Relaxed structures from a DFT study of SiMeCl3 adsorbed on α-quartz SiO2(0001) with 9.7 geminal silanols per nm²

They can include metastable forms and reference structures, such as a clean host or a free molecule. Learned potentials proposed many of the starting structures, and made any amorphous part.

A slab (CCl3H31O84Si36), relaxed in r2SCAN+rVV10 with the first 56 atoms held:
155
Lattice="12.8783 0 0 -6.4392 11.153 0 0 0 30" pbc="T T F"
O 4.898 0.035 5
H 0.004 0.703 5.009
O 0.299 1.628 5
H 8.283 2.296 5.009
O 8.578 3.221 5
H 3.683 3.89 5.009
O 3.978 4.815 5
H -0.916 5.483 5.009
O -0.621 6.408 5
H 7.363 7.076 5.009
O 7.658 8.001 5
H 2.764 8.669 5.009
O 3.058 9.595 5
H -1.836 10.263 5.009
H 6.634 0.006 5.192
H 2.035 1.599 5.192
H 10.314 3.192 5.192
H 5.714 4.786 5.192
H 1.115 6.379 5.192
H -3.485 7.972 5.192
H 4.794 9.565 5.192
O 7.541 0.274 5.441
O 2.942 1.867 5.441
O -1.658 3.46 5.441
O 6.621 5.053 5.441
O 2.022 6.647 5.441
O -2.578 8.24 5.441
O 5.701 9.833 5.441
Si 4.106 0.968 6.098
Si -0.493 2.562 6.098
Si 7.786 4.155 6.098
Si 3.187 5.748 6.098
Si -1.413 7.341 6.098
Si 6.866 8.935 6.098
Si 2.267 10.528 6.098
O 9.677 0.513 6.697
O 5.077 2.107 6.697
O 0.478 3.7 6.697
O 8.757 5.293 6.697
O 4.157 6.887 6.697
O -0.442 8.48 6.697
O -5.042 10.073 6.697
O -0.869 1.538 7.291
O 7.41 3.131 7.291
O 2.81 4.724 7.291
O -1.789 6.317 7.291
O 6.49 7.911 7.291
O 1.891 9.504 7.291
O -2.709 11.097 7.291
Si 10.744 0.739 7.89
Si 6.144 2.333 7.89
Si 1.545 3.926 7.89
Si -3.054 5.519 7.89
Si 5.224 7.113 7.89
Si 0.625 8.706 7.89
Si -3.974 10.299 7.89
O 6.615 0.913 8.486
O 2.017 2.507 8.488
O 10.295 4.098 8.484
O 5.695 5.692 8.483
O 1.095 7.286 8.487
O -3.502 8.879 8.487
O 4.784 10.472 8.478
O 10.067 1.572 9.097
O 5.466 3.168 9.096
O 0.866 4.762 9.095
O 9.148 6.354 9.096
O 4.543 7.946 9.094
O -0.054 9.541 9.095
O -4.651 11.136 9.095
Si 1.751 1.475 9.702
Si 10.028 3.067 9.699
Si 5.428 4.662 9.699
Si 0.827 6.255 9.702
Si -3.771 7.848 9.701
Si 4.506 9.442 9.692
Si -0.095 11.035 9.701
O 4.894 0.089 10.379
O 0.299 1.682 10.382
O 8.577 3.273 10.378
O 3.979 4.87 10.38
O -0.622 6.465 10.385
O 7.653 8.05 10.374
O 3.052 9.659 10.358
O 7.486 0.119 10.821
O 2.895 1.714 10.82
O -1.705 3.308 10.815
O 6.575 4.903 10.813
O 1.973 6.492 10.818
O -2.629 8.086 10.821
O 5.644 9.675 10.815
Si 4.188 1.028 11.492
Si -0.409 2.627 11.486
Si 7.87 4.22 11.483
Si 3.27 5.812 11.488
Si -1.331 7.409 11.492
Si 6.945 8.997 11.478
Si 2.352 10.594 11.475
O 9.858 0.539 11.979
O 5.26 2.117 12.002
O 0.661 3.721 11.992
O 8.944 5.313 11.983
O 4.338 6.909 11.991
O -0.262 8.504 11.998
O -4.865 10.097 11.97
O 3.728 0.196 12.798
O -0.867 1.805 12.801
O 7.414 3.402 12.799
O 2.82 4.986 12.802
O -1.786 6.585 12.807
O 6.499 8.176 12.799
O 1.921 9.751 12.784
Si 10.758 0.9 13.278
Si 6.173 2.487 13.291
Si 1.571 4.079 13.287
Si -3.035 5.675 13.284
Si 5.249 7.268 13.284
Si 0.666 8.86 13.281
Si -3.972 10.457 13.276
O 6.931 1.249 14.004
O 2.309 2.831 14.003
O -2.299 4.428 14.004
O 5.991 6.019 13.997
O 1.393 7.606 13.996
O -3.275 9.204 14.02
O 5.061 10.803 13.991
H -3.662 8.315 14.149
H 0.564 0.027 14.213
H 6.53 0.379 14.206
H 1.899 1.962 14.188
H 10.17 3.559 14.188
H 5.583 5.15 14.185
H 0.981 6.738 14.183
H 4.655 9.932 14.176
O 1.52 0.211 14.259
H 8.876 1.597 14.28
O 9.831 1.794 14.284
H 4.294 3.183 14.298
O 5.247 3.384 14.299
H -0.309 4.784 14.288
O 0.644 4.979 14.292
H 7.951 6.365 14.267
O 8.903 6.572 14.28
H 3.375 7.97 14.293
O 4.329 8.167 14.294
O -0.219 9.794 14.287
H -1.161 9.581 14.385
H -4.848 9.423 16.244
Cl 4.237 0.447 16.352
Cl -1.759 8.37 17
C -4.644 9.719 17.273
Si -2.848 10.026 17.496
H -5.211 10.624 17.497
H -4.964 8.923 17.946
Cl -2.442 10.487 19.44

A slab (CCl3H31O84Si36), relaxed in r2SCAN+rVV10 with the first 56 atoms held:
155
Lattice="12.8783 0 0 -6.4392 11.153 0 0 0 30" pbc="T T F"
O 4.898 0.035 5
H 0.004 0.703 5.009
O 0.299 1.628 5
H 8.283 2.296 5.009
O 8.578 3.221 5
H 3.683 3.89 5.009
O 3.978 4.815 5
H -0.916 5.483 5.009
O -0.621 6.408 5
H 7.363 7.076 5.009
O 7.658 8.001 5
H 2.764 8.669 5.009
O 3.058 9.595 5
H -1.836 10.263 5.009
H 6.634 0.006 5.192
H 2.035 1.599 5.192
H 10.314 3.192 5.192
H 5.714 4.786 5.192
H 1.115 6.379 5.192
H -3.485 7.972 5.192
H 4.794 9.565 5.192
O 7.541 0.274 5.441
O 2.942 1.867 5.441
O -1.658 3.46 5.441
O 6.621 5.053 5.441
O 2.022 6.647 5.441
O -2.578 8.24 5.441
O 5.701 9.833 5.441
Si 4.106 0.968 6.098
Si -0.493 2.562 6.098
Si 7.786 4.155 6.098
Si 3.187 5.748 6.098
Si -1.413 7.341 6.098
Si 6.866 8.935 6.098
Si 2.267 10.528 6.098
O 9.677 0.513 6.697
O 5.077 2.107 6.697
O 0.478 3.7 6.697
O 8.757 5.293 6.697
O 4.157 6.887 6.697
O -0.442 8.48 6.697
O -5.042 10.073 6.697
O -0.869 1.538 7.291
O 7.41 3.131 7.291
O 2.81 4.724 7.291
O -1.789 6.317 7.291
O 6.49 7.911 7.291
O 1.891 9.504 7.291
O -2.709 11.097 7.291
Si 10.744 0.739 7.89
Si 6.144 2.333 7.89
Si 1.545 3.926 7.89
Si -3.054 5.519 7.89
Si 5.224 7.113 7.89
Si 0.625 8.706 7.89
Si -3.974 10.299 7.89
O 6.617 0.913 8.485
O 2.017 2.507 8.486
O 10.298 4.098 8.483
O 5.697 5.694 8.486
O 1.097 7.286 8.484
O -3.503 8.879 8.487
O 4.777 10.471 8.483
O 10.067 1.573 9.096
O 5.466 3.168 9.096
O 0.867 4.762 9.096
O 9.147 6.352 9.096
O 4.544 7.947 9.095
O -0.052 9.541 9.096
O -4.653 11.135 9.094
Si 1.75 1.476 9.701
Si 10.028 3.068 9.698
Si 5.428 4.662 9.7
Si 0.829 6.256 9.7
Si -3.773 7.846 9.699
Si 4.505 9.441 9.698
Si -0.092 11.036 9.7
O 4.896 0.091 10.376
O 0.299 1.685 10.38
O 8.576 3.276 10.373
O 3.977 4.872 10.377
O -0.622 6.467 10.379
O 7.649 8.047 10.37
O 3.055 9.651 10.376
O 7.49 0.12 10.819
O 2.894 1.713 10.818
O -1.708 3.307 10.817
O 6.571 4.898 10.819
O 1.974 6.497 10.816
O -2.633 8.083 10.821
O 5.649 9.678 10.815
Si 4.189 1.03 11.489
Si -0.409 2.63 11.486
Si 7.87 4.216 11.483
Si 3.27 5.816 11.485
Si -1.332 7.406 11.488
Si 6.948 8.995 11.477
Si 2.348 10.592 11.486
O 9.856 0.535 11.991
O 5.258 2.121 11.999
O 0.657 3.728 11.99
O 8.94 5.311 11.987
O 4.342 6.91 11.989
O -0.268 8.505 11.995
O -4.853 10.087 11.969
O 3.736 0.193 12.794
O -0.862 1.803 12.8
O 7.423 3.387 12.796
O 2.818 4.992 12.799
O -1.782 6.576 12.801
O 6.501 8.177 12.798
O 1.899 9.763 12.798
Si 10.767 0.896 13.284
Si 6.171 2.488 13.289
Si 1.574 4.078 13.283
Si -3.031 5.669 13.283
Si 5.253 7.269 13.282
Si 0.648 8.86 13.286
Si -3.955 10.443 13.273
O 6.908 1.241 14.009
O 2.328 2.823 13.97
O -2.294 4.421 14.001
O 5.994 6.022 13.998
O 1.387 7.608 13.996
O -3.23 9.194 14.002
O 5.072 10.798 13.991
H 0.574 0.004 14.214
H 6.502 0.371 14.196
H 1.905 1.979 14.214
H 10.176 3.553 14.189
H 5.589 5.149 14.18
H 0.978 6.741 14.188
H -3.632 8.316 14.159
H 4.665 9.928 14.177
O 1.533 0.17 14.273
H 8.889 1.593 14.292
O 9.842 1.789 14.295
H 4.31 3.186 14.326
O 5.258 3.407 14.287
H -0.302 4.766 14.297
O 0.651 4.963 14.303
H 7.963 6.37 14.276
O 8.917 6.568 14.287
H 3.376 7.972 14.287
O 4.33 8.17 14.29
H -1.22 9.58 14.309
O -0.265 9.764 14.299
Cl 4.169 0.776 16.285
H -4.906 9.768 16.385
Cl 1.156 1.886 17.15
C -4.523 9.928 17.393
Si 2.582 0.479 17.548
H -3.733 9.201 17.591
H -5.328 9.779 18.113
Cl 3.259 0.804 19.445

A slab (CCl3H31O84Si36), relaxed in r2SCAN+rVV10 with the first 56 atoms held:
155
Lattice="12.8783 0 0 -6.4392 11.153 0 0 0 30" pbc="T T F"
O 4.898 0.035 5
H 0.004 0.703 5.009
O 0.299 1.628 5
H 8.283 2.296 5.009
O 8.578 3.221 5
H 3.683 3.89 5.009
O 3.978 4.815 5
H -0.916 5.483 5.009
O -0.621 6.408 5
H 7.363 7.076 5.009
O 7.658 8.001 5
H 2.764 8.669 5.009
O 3.058 9.595 5
H -1.836 10.263 5.009
H 6.634 0.006 5.192
H 2.035 1.599 5.192
H 10.314 3.192 5.192
H 5.714 4.786 5.192
H 1.115 6.379 5.192
H -3.485 7.972 5.192
H 4.794 9.565 5.192
O 7.541 0.274 5.441
O 2.942 1.867 5.441
O -1.658 3.46 5.441
O 6.621 5.053 5.441
O 2.022 6.647 5.441
O -2.578 8.24 5.441
O 5.701 9.833 5.441
Si 4.106 0.968 6.098
Si -0.493 2.562 6.098
Si 7.786 4.155 6.098
Si 3.187 5.748 6.098
Si -1.413 7.341 6.098
Si 6.866 8.935 6.098
Si 2.267 10.528 6.098
O 9.677 0.513 6.697
O 5.077 2.107 6.697
O 0.478 3.7 6.697
O 8.757 5.293 6.697
O 4.157 6.887 6.697
O -0.442 8.48 6.697
O -5.042 10.073 6.697
O -0.869 1.538 7.291
O 7.41 3.131 7.291
O 2.81 4.724 7.291
O -1.789 6.317 7.291
O 6.49 7.911 7.291
O 1.891 9.504 7.291
O -2.709 11.097 7.291
Si 10.744 0.739 7.89
Si 6.144 2.333 7.89
Si 1.545 3.926 7.89
Si -3.054 5.519 7.89
Si 5.224 7.113 7.89
Si 0.625 8.706 7.89
Si -3.974 10.299 7.89
O 6.617 0.913 8.485
O 2.018 2.504 8.479
O 10.299 4.1 8.486
O 5.696 5.693 8.484
O 1.096 7.286 8.485
O -3.502 8.879 8.485
O 4.774 10.473 8.489
O 10.066 1.575 9.095
O 5.467 3.169 9.095
O 0.869 4.76 9.097
O 9.146 6.354 9.096
O 4.548 7.948 9.097
O -0.054 9.54 9.095
O -4.657 11.132 9.093
Si 1.742 1.474 9.693
Si 10.028 3.069 9.7
Si 5.43 4.663 9.7
Si 0.831 6.255 9.701
Si -3.769 7.848 9.7
Si 4.509 9.441 9.704
Si -0.093 11.035 9.698
O 4.893 0.09 10.372
O 0.29 1.687 10.364
O 8.576 3.28 10.374
O 3.979 4.87 10.379
O -0.62 6.459 10.381
O 7.66 8.057 10.382
O 3.059 9.646 10.387
O 7.49 0.115 10.817
O 2.881 1.709 10.815
O -1.711 3.305 10.823
O 6.575 4.905 10.816
O 1.976 6.495 10.816
O -2.623 8.087 10.815
O 5.656 9.681 10.819
Si 4.186 1.038 11.475
Si -0.409 2.624 11.481
Si 7.871 4.222 11.485
Si 3.272 5.813 11.487
Si -1.328 7.405 11.486
Si 6.953 9.001 11.489
Si 2.347 10.591 11.49
O 9.855 0.535 11.992
O 5.248 2.148 11.959
O 0.66 3.718 11.987
O 8.942 5.313 11.996
O 4.343 6.906 11.993
O -0.256 8.5 11.988
O -4.855 10.096 11.995
O 3.746 0.214 12.796
O -0.849 1.786 12.791
O 7.416 3.39 12.793
O 2.816 4.988 12.799
O -1.782 6.585 12.802
O 6.499 8.176 12.803
O 1.895 9.77 12.809
Si 10.772 0.893 13.28
Si 6.152 2.496 13.262
Si 1.567 4.08 13.283
Si -3.028 5.676 13.291
Si 5.251 7.267 13.288
Si 0.647 8.856 13.286
Si -3.939 10.457 13.285
O 6.875 1.218 13.942
O 2.307 2.833 13.998
O -2.28 4.433 14.005
O 5.99 6.02 14.005
O 1.391 7.608 13.999
O -3.196 9.207 13.994
O 5.057 10.8 14.013
H 6.437 0.363 14.13
H 8.898 1.661 14.246
H 1.902 1.964 14.189
H 10.192 3.566 14.206
H 5.583 5.15 14.19
H 0.984 6.737 14.183
H -3.61 8.342 14.189
H 4.653 9.925 14.182
H 0.624 0.001 14.293
O 1.576 0.199 14.296
O 9.858 1.809 14.283
H 4.277 3.187 14.278
O 5.227 3.4 14.259
H -0.314 4.785 14.282
O 0.641 4.981 14.286
H 7.971 6.373 14.297
O 8.924 6.574 14.297
H 3.369 7.968 14.281
O 4.322 8.169 14.289
H -1.232 9.547 14.305
O -0.279 9.748 14.298
H 1.741 11.061 15.799
Cl 7.766 3.27 16.53
C 8.3 0.113 16.862
Cl 5.256 1.113 16.921
H 9.343 0.364 17.062
Si 7.208 1.496 17.389
H 1.597 10.366 17.42
Cl 7.322 1.746 19.409

A slab (CCl3H31O84Si36), relaxed in r2SCAN+rVV10 with the first 56 atoms held:
155
Lattice="12.8783 0 0 -6.4392 11.153 0 0 0 30" pbc="T T F"
O 4.898 0.035 5
H 0.004 0.703 5.009
O 0.299 1.628 5
H 8.283 2.296 5.009
O 8.578 3.221 5
H 3.683 3.89 5.009
O 3.978 4.815 5
H -0.916 5.483 5.009
O -0.621 6.408 5
H 7.363 7.076 5.009
O 7.658 8.001 5
H 2.764 8.669 5.009
O 3.058 9.595 5
H -1.836 10.263 5.009
H 6.634 0.006 5.192
H 2.035 1.599 5.192
H 10.314 3.192 5.192
H 5.714 4.786 5.192
H 1.115 6.379 5.192
H -3.485 7.972 5.192
H 4.794 9.565 5.192
O 7.541 0.274 5.441
O 2.942 1.867 5.441
O -1.658 3.46 5.441
O 6.621 5.053 5.441
O 2.022 6.647 5.441
O -2.578 8.24 5.441
O 5.701 9.833 5.441
Si 4.106 0.968 6.098
Si -0.493 2.562 6.098
Si 7.786 4.155 6.098
Si 3.187 5.748 6.098
Si -1.413 7.341 6.098
Si 6.866 8.935 6.098
Si 2.267 10.528 6.098
O 9.677 0.513 6.697
O 5.077 2.107 6.697
O 0.478 3.7 6.697
O 8.757 5.293 6.697
O 4.157 6.887 6.697
O -0.442 8.48 6.697
O -5.042 10.073 6.697
O -0.869 1.538 7.291
O 7.41 3.131 7.291
O 2.81 4.724 7.291
O -1.789 6.317 7.291
O 6.49 7.911 7.291
O 1.891 9.504 7.291
O -2.709 11.097 7.291
Si 10.744 0.739 7.89
Si 6.144 2.333 7.89
Si 1.545 3.926 7.89
Si -3.054 5.519 7.89
Si 5.224 7.113 7.89
Si 0.625 8.706 7.89
Si -3.974 10.299 7.89
O 6.615 0.913 8.487
O 2.017 2.507 8.488
O 10.295 4.098 8.484
O 5.695 5.692 8.483
O 1.095 7.286 8.488
O -3.502 8.879 8.487
O 4.784 10.472 8.478
O 10.067 1.572 9.097
O 5.467 3.168 9.096
O 0.866 4.762 9.095
O 9.148 6.354 9.096
O 4.544 7.946 9.094
O -0.054 9.541 9.095
O -4.651 11.135 9.095
Si 1.751 1.475 9.702
Si 10.028 3.067 9.7
Si 5.428 4.662 9.699
Si 0.827 6.255 9.702
Si -3.771 7.847 9.701
Si 4.507 9.442 9.691
Si -0.095 11.035 9.701
O 4.894 0.088 10.379
O 0.299 1.681 10.382
O 8.577 3.273 10.378
O 3.979 4.87 10.38
O -0.623 6.463 10.384
O 7.653 8.051 10.374
O 3.052 9.66 10.356
O 7.486 0.119 10.821
O 2.895 1.714 10.819
O -1.704 3.307 10.815
O 6.575 4.903 10.813
O 1.972 6.491 10.819
O -2.629 8.086 10.821
O 5.644 9.675 10.816
Si 4.188 1.027 11.491
Si -0.409 2.627 11.486
Si 7.87 4.22 11.483
Si 3.269 5.811 11.488
Si -1.331 7.408 11.491
Si 6.945 8.997 11.479
Si 2.352 10.594 11.474
O 9.858 0.539 11.979
O 5.26 2.117 12.001
O 0.662 3.72 11.992
O 8.944 5.313 11.983
O 4.337 6.909 11.992
O -0.261 8.502 11.996
O -4.866 10.097 11.972
O 3.728 0.196 12.799
O -0.867 1.804 12.801
O 7.413 3.402 12.799
O 2.82 4.984 12.802
O -1.785 6.585 12.807
O 6.498 8.175 12.799
O 1.923 9.748 12.782
Si 10.758 0.9 13.279
Si 6.174 2.485 13.29
Si 1.571 4.078 13.288
Si -3.035 5.675 13.284
Si 5.248 7.268 13.284
Si 0.667 8.858 13.278
Si -3.971 10.456 13.277
O 6.933 1.247 14
O 2.31 2.829 14.003
O -2.298 4.428 14.004
O 5.988 6.018 13.998
O 1.393 7.603 13.994
O -3.272 9.203 14.019
O 5.06 10.803 13.993
H -3.66 8.313 14.149
H 0.566 0.024 14.218
H 6.531 0.376 14.202
H 1.9 1.961 14.189
H 10.17 3.56 14.189
H 5.58 5.15 14.187
H 0.981 6.736 14.181
H 4.653 9.932 14.178
O 1.522 0.207 14.263
H 8.876 1.598 14.278
O 9.831 1.795 14.284
H 4.294 3.178 14.299
O 5.246 3.38 14.299
H -0.309 4.782 14.287
O 0.644 4.977 14.293
H 7.951 6.364 14.267
O 8.904 6.571 14.28
H 3.373 7.969 14.292
O 4.327 8.167 14.294
O -0.218 9.793 14.283
H -1.16 9.58 14.381
H -4.84 9.455 16.274
Cl 4.27 0.433 16.35
Cl -1.751 8.345 16.97
C -4.613 9.729 17.303
Si -2.81 10.012 17.497
H -5.166 10.636 17.554
H -4.931 8.924 17.968
Cl -2.359 10.455 19.436
